Crystal record: Mg2CdIr9 (Imm2)

Mg2CdIr9 was modelled from MgIr3 (Imm2; itself a constructed crystal) by replacing 33.3% of the Mg by Cd in an ordered pattern.

We optimised the atoms and lattice with plane-wave r2SCAN in our DFT code, keeping the symmetry. For comparison we relaxed it with the hybrid HSE06 (our DFT code) and PBEsol (our DFT code).

Computing times, on virtual CPUs of a shared AMD EPYC server
Method | k-points | One run
r2SCAN (our DFT code) | 7×7×7 | 3.3 min on 1 CPU
r2SCAN (VASP) | 7×7×7 | not given
PBEsol (our DFT code) | 7×7×7 | 1.9 min on 1 CPU
mBEEF (VASP) | 7×7×7 | not given
r2SCAN+rVV10 (VASP) | 7×7×7 | not given
HSE06 (our DFT code) | 7×7×7 | 69 s on 16 CPUs
HSE12 (our DFT code) | 7×7×7 | 76 s on 16 CPUs
One run is the wall time to compute the 12-atom cell from scratch, at fixed geometry with those k-points, plus any analysis of its bands, orbitals and charges, which differs between methods.

HSE06 tends to make a metal's bands too wide and its moments too large, so a GGA is often nearer to measurement. The density of states is a broadened average over interpolated bands, and can be 20% or more from the value at the Fermi level itself.

The crystal is orthorhombic (Imm2). Its primitive cell in extended XYZ format, in Å:
12
Lattice="0 0 4.7957 -4.4351 4.1296 2.3979 -4.4351 -4.1296 -2.3979" pbc="T T T"
Cd 0 0 0.027
Mg -4.435 1.38 2.397
Mg -4.435 -1.38 2.397
Ir -4.435 2.738 4.868
Ir -4.435 0 0.083
Ir -4.435 -2.738 0.073
Ir -2.205 0 1.61
Ir -6.577 1.391 3.962
Ir -6.577 -1.391 3.962
Ir -2.294 -1.391 3.962
Ir -6.665 0 1.61
Ir -2.294 1.391 3.962

At 0 K, r2SCAN finds no imaginary vibration at the zone centre. Its r2SCAN energy of mixing from MgIr3 and CdIr3 in the Imm2 structure is −5 meV/atom.

Property | r2SCAN | HSE06 | PBEsol
Formation energy (eV/atom) | −0.139 | −0.149 | −0.092
Volume per atom (Å³) | 14.64 | 14.45 | 14.48
Bulk modulus (GPa) | n/a | n/a | 277
Density of states within 0.4 eV of E_F (states/eV per atom) | 0.56 | 0.40 | 0.60
Shear modulus (GPa) | n/a | n/a | 133

It has no band gap in r2SCAN, and the states at the Fermi level are mainly Ir d. It has none in HSE06 or HSE12 either. The machine-learned potential MACE-MPA-0 disagrees on the shear modulus, giving 94 GPa.